Relaxed surfaces of AgTaF8 (Cmcm)

Miller indices refer to the conventional cell with roughly a = 7.6 Å, b = 5.9 Å, c = 11.6 Å. A slab's termination, or an adsorbate's site, needn't be the most stable one. Unless it was free, the lattice is the bulk crystal's, which may come from another functional.

A (100) slab (6 Ag, 48 F and 6 Ta atoms), relaxed in r2SCAN+rVV10:
60
Lattice="5.9264 0 0 0 11.7637 0 0 0 26.2707" pbc="T T F"
F 2.319 2.941 7.488
F 3.608 8.823 7.488
F 0 0 7.593
F 0 5.882 7.593
F 4.002 1.585 9.163
F 4.002 4.296 9.163
F 1.924 7.467 9.163
F 1.924 10.178 9.163
Ta 2.725 2.941 9.296
Ta 3.202 8.823 9.296
F 1.282 1.568 9.435
F 1.282 4.314 9.435
F 4.644 7.45 9.435
F 4.644 10.196 9.435
Ag 0 0 9.456
Ag 0 5.882 9.456
F 2.639 2.941 11.171
F 3.288 8.823 11.171
F 0 0 11.335
F 2.963 0 11.258
F 5.493 2.941 11.271
F 0 5.882 11.335
F 2.963 5.882 11.258
F 0.434 8.823 11.271
Ag 2.963 0 13.135
F 1.09 1.618 13.135
F 4.261 1.571 13.135
Ta 5.709 2.941 13.135
F 1.09 4.264 13.135
F 4.261 4.311 13.135
Ag 2.963 5.882 13.135
F 1.665 7.453 13.135
F 4.836 7.5 13.135
Ta 0.217 8.823 13.135
F 4.836 10.146 13.135
F 1.665 10.193 13.135
F 0 0 14.936
F 0 5.882 14.936
F 2.963 0 15.013
F 5.493 2.941 15
F 2.963 5.882 15.013
F 0.434 8.823 15
F 2.639 2.941 15.1
F 3.288 8.823 15.1
Ag 0 0 16.815
F 1.282 1.568 16.835
F 1.282 4.314 16.835
Ag 0 5.882 16.815
F 4.644 7.45 16.835
F 4.644 10.196 16.835
Ta 2.725 2.941 16.975
Ta 3.202 8.823 16.975
F 4.002 1.585 17.107
F 4.002 4.296 17.107
F 1.924 7.467 17.107
F 1.924 10.178 17.107
F 0 0 18.677
F 0 5.882 18.677
F 2.319 2.941 18.783
F 3.608 8.823 18.783

A (102) slab (10 Ag, 80 F and 10 Ta atoms), relaxed in r2SCAN+rVV10 with the first 36 atoms held:
100
Lattice="5.9264 0 0 0 19.2561 0 0 0 26.5031" pbc="T T F"
F 1.675 9.24 12.002
F 4.868 9.235 11.996
F 1.058 18.863 11.996
F 4.251 18.868 12.002
F 0 2.11 12.068
F 2.963 2.06 12.107
F 0.43 6.933 12.061
F 3.393 6.864 12.114
F 0 11.738 12.068
F 2.963 11.688 12.107
F 2.534 16.492 12.114
F 5.497 16.561 12.061
F 1.905 4.562 12.179
F 4.638 4.557 12.173
F 1.288 14.185 12.173
F 4.022 14.19 12.179
Ag 2.963 0.576 13.252
Ta 3.181 5.39 13.252
Ag 2.963 10.204 13.252
Ta 2.746 15.018 13.252
F 1.905 6.218 14.325
F 4.638 6.222 14.331
F 4.022 15.846 14.325
F 1.288 15.851 14.331
F 0.43 3.847 14.442
F 3.393 3.916 14.389
F 0 8.67 14.435
F 2.963 8.72 14.396
F 2.534 13.544 14.389
F 5.497 13.475 14.442
F 0 18.298 14.435
F 2.963 18.348 14.396
F 1.675 1.54 14.501
F 4.868 1.545 14.507
F 1.058 11.173 14.507
F 4.251 11.168 14.501
F 3.687 1.836 6.839
F 2.239 11.465 6.839
F 1.03 1.99 7.417
F 0.951 6.491 7.361
F 4.896 11.618 7.417
F 4.975 16.119 7.361
F 2.485 4.14 7.747
F 3.441 13.768 7.747
Ta 2.649 2.169 8.313
Ta 3.278 11.797 8.313
Ag 2.074 5.876 8.72
Ag 3.852 15.504 8.72
F 2.639 0.467 9.018
F 3.287 10.095 9.018
F 4.109 2.76 9.376
F 1.817 12.388 9.376
F 5.474 0.268 9.801
F 0.093 5.078 9.772
F 1.682 7.571 9.791
F 4.888 7.641 9.789
F 0.452 9.896 9.801
F 5.833 14.706 9.772
F 4.244 17.199 9.791
F 1.038 17.269 9.789
F 1.493 2.761 9.866
F 4.433 12.389 9.866
F 3.245 5.251 10.036
F 2.681 14.879 10.036
Ag 5.924 3.587 10.937
Ta 0.207 8.405 10.906
Ag 0.003 13.215 10.937
Ta 5.719 18.033 10.906
Ta 0.207 2.375 15.597
Ag 5.924 7.193 15.566
Ta 5.719 12.003 15.597
Ag 0.003 16.821 15.566
F 3.245 5.529 16.467
F 2.681 15.157 16.467
F 1.493 8.019 16.637
F 4.433 17.647 16.637
F 0.452 0.884 16.702
F 4.888 3.138 16.714
F 1.682 3.209 16.712
F 0.093 5.701 16.731
F 5.474 10.512 16.702
F 1.038 12.767 16.714
F 4.244 12.837 16.712
F 5.833 15.329 16.731
F 4.109 8.02 17.128
F 1.817 17.648 17.128
F 3.287 0.685 17.485
F 2.639 10.313 17.485
Ag 2.074 4.903 17.783
Ag 3.852 14.531 17.783
Ta 2.649 8.611 18.19
Ta 3.278 18.239 18.19
F 2.485 6.639 18.756
F 3.441 16.267 18.756
F 0.951 4.288 19.142
F 1.03 8.79 19.087
F 4.975 13.916 19.142
F 4.896 18.418 19.087
F 3.687 8.943 19.664
F 2.239 18.571 19.664

A (110) slab (6 Ag, 48 F and 6 Ta atoms), relaxed in r2SCAN+rVV10:
60
Lattice="4.8277 0 0 0 11.7637 0 0 0 30.6072" pbc="T T F"
F 1.324 7.454 7.383
F 1.324 10.191 7.383
F 3.668 8.823 7.647
Ta 1.964 8.823 8.417
F 0.231 0.033 9.445
F 0.231 5.849 9.445
F 2.839 7.432 9.658
F 2.839 10.213 9.658
F 0.664 8.823 9.766
Ag 3.611 5.889 10.636
Ag 3.611 11.756 10.636
F 1.773 2.941 11.393
F 4.375 1.591 11.578
F 4.375 4.291 11.578
F 2.139 5.891 11.803
F 2.139 11.755 11.803
F 4.818 7.469 12.153
F 2.385 8.823 12.211
F 4.818 10.177 12.153
Ta 0.48 2.941 12.745
Ta 0.769 8.823 13.154
F 1.252 1.586 13.747
F 3.694 2.941 13.696
F 1.252 4.296 13.747
F 3.927 -0.001 14.151
F 3.927 5.883 14.151
F 1.669 7.464 14.321
F 1.669 10.181 14.321
F 4.277 8.823 14.486
Ag 2.448 0 15.304
Ag 2.448 5.882 15.304
F 0.618 2.941 16.122
F 3.226 1.582 16.286
F 3.226 4.299 16.286
F 0.968 0.001 16.456
F 0.968 5.881 16.456
F 3.643 7.468 16.86
F 1.201 8.823 16.911
F 3.643 10.178 16.86
Ta 4.126 2.941 17.454
Ta 4.415 8.823 17.862
F 2.51 2.941 18.396
F 0.077 1.587 18.454
F 0.077 4.295 18.454
F 2.756 0.009 18.804
F 2.756 5.873 18.804
F 0.52 7.473 19.029
F 0.52 10.173 19.029
F 3.122 8.823 19.215
Ag 1.284 0.008 19.971
Ag 1.284 5.874 19.971
F 4.231 2.941 20.841
F 2.056 1.55 20.949
F 2.056 4.332 20.949
F 4.664 5.914 21.162
F 4.664 11.731 21.162
Ta 2.931 2.941 22.19
F 1.227 2.941 22.96
F 3.571 1.573 23.224
F 3.571 4.309 23.224

A (001) slab (4 Ag, 32 F and 4 Ta atoms), relaxed in r2SCAN+rVV10:
40
Lattice="5.9264 0 0 0 7.6226 0 0 0 26.6637" pbc="T T F"
F 0.74 7.235 6.562
F 5.1 5.219 7.229
Ag 0.218 6.442 8.158
F 0.946 3.496 8.909
F 4.015 0.123 9.077
F 1.317 0.18 9.149
F 4.141 3.528 9.191
F 5.62 5.585 9.939
F 2.519 5.816 10.197
Ta 5.639 3.568 10.273
Ta 2.817 0.02 10.501
F 5.608 1.75 10.602
F 2.583 1.868 10.574
F 0.992 3.946 11.633
F 4.332 3.909 11.765
F 4.165 7.457 11.769
F 1.387 7.546 11.874
Ag 2.886 3.806 13.203
F 2.895 5.671 13.204
F 2.939 1.926 13.261
F 0.025 1.885 13.403
Ag 0.077 0.006 13.461
F 0.068 5.763 13.46
F 1.576 3.888 14.79
F 4.725 3.977 14.895
F 4.557 7.524 14.899
F 1.971 7.487 15.031
F 0.38 1.943 16.09
F 3.282 2.062 16.062
Ta 0.146 3.792 16.163
Ta 3.251 0.244 16.391
F 0.444 5.618 16.467
F 3.269 5.849 16.724
F 4.749 0.284 17.472
F 1.646 3.631 17.514
F 4.874 3.688 17.586
F 2.018 0.316 17.755
Ag 2.745 4.991 18.506
F 3.79 6.215 19.435
F 2.223 4.199 20.102

A (100) slab (10 Ag, 80 F and 10 Ta atoms), relaxed in r2SCAN+rVV10 with the first 28 atoms held:
100
Lattice="5.9264 0 0 0 11.7637 0 0 0 33.8933" pbc="T T F"
F 2.963 0 15.009
F 5.497 2.941 14.997
F 2.963 5.882 15.009
F 0.43 8.823 14.997
F 0 0 15.073
F 2.534 2.941 15.085
F 0 5.882 15.073
F 3.393 8.823 15.085
Ag 0 0 16.947
F 1.288 1.578 16.947
F 4.022 1.586 16.947
Ta 2.746 2.941 16.947
F 1.288 4.304 16.947
F 4.022 4.296 16.947
Ag 0 5.882 16.947
F 1.905 7.467 16.947
F 4.638 7.46 16.947
Ta 3.181 8.823 16.947
F 1.905 10.178 16.947
F 4.638 10.186 16.947
F 0 0 18.821
F 2.534 2.941 18.809
F 0 5.882 18.821
F 3.393 8.823 18.809
F 2.963 0 18.884
F 5.497 2.941 18.896
F 2.963 5.882 18.884
F 0.43 8.823 18.896
F 2.314 2.941 7.496
F 3.613 8.823 7.496
F 0 0 7.596
F 0 5.882 7.596
F 4.002 1.586 9.168
F 4.002 4.295 9.168
F 1.925 7.468 9.168
F 1.925 10.177 9.168
Ta 2.723 2.941 9.303
Ta 3.203 8.823 9.303
F 1.282 1.567 9.441
F 1.282 4.315 9.441
F 4.644 7.449 9.441
F 4.644 10.197 9.441
Ag 0 0 9.458
Ag 0 5.882 9.458
F 2.634 2.941 11.178
F 3.292 8.823 11.178
F 0 0 11.337
F 2.963 0 11.255
F 5.495 2.941 11.271
F 0 5.882 11.337
F 2.963 5.882 11.255
F 0.432 8.823 11.271
Ag 2.963 0 13.134
F 1.076 1.603 13.144
F 4.258 1.573 13.144
Ta 5.709 2.941 13.137
F 1.076 4.279 13.144
F 4.258 4.308 13.144
Ag 2.963 5.882 13.134
F 1.668 7.455 13.144
F 4.851 7.485 13.144
Ta 0.217 8.823 13.137
F 1.668 10.19 13.144
F 4.851 10.161 13.144
F 1.076 1.603 20.749
F 4.258 1.573 20.75
F 1.076 4.279 20.749
F 4.258 4.308 20.75
F 1.668 7.455 20.75
F 4.851 7.485 20.749
F 1.668 10.19 20.75
F 4.851 10.161 20.749
Ag 2.963 0 20.759
Ta 5.709 2.941 20.756
Ag 2.963 5.882 20.759
Ta 0.217 8.823 20.756
F 0 0 22.557
F 2.963 0 22.638
F 5.495 2.941 22.623
F 0 5.882 22.557
F 2.963 5.882 22.638
F 0.432 8.823 22.623
F 2.634 2.941 22.715
F 3.292 8.823 22.715
Ag 0 0 24.435
Ag 0 5.882 24.435
F 1.282 1.567 24.452
F 1.282 4.315 24.452
F 4.644 7.449 24.452
F 4.644 10.197 24.452
Ta 2.723 2.941 24.591
Ta 3.203 8.823 24.591
F 4.002 1.586 24.725
F 4.002 4.295 24.725
F 1.925 7.468 24.725
F 1.925 10.177 24.725
F 0 0 26.298
F 0 5.882 26.298
F 2.314 2.941 26.398
F 3.613 8.823 26.398
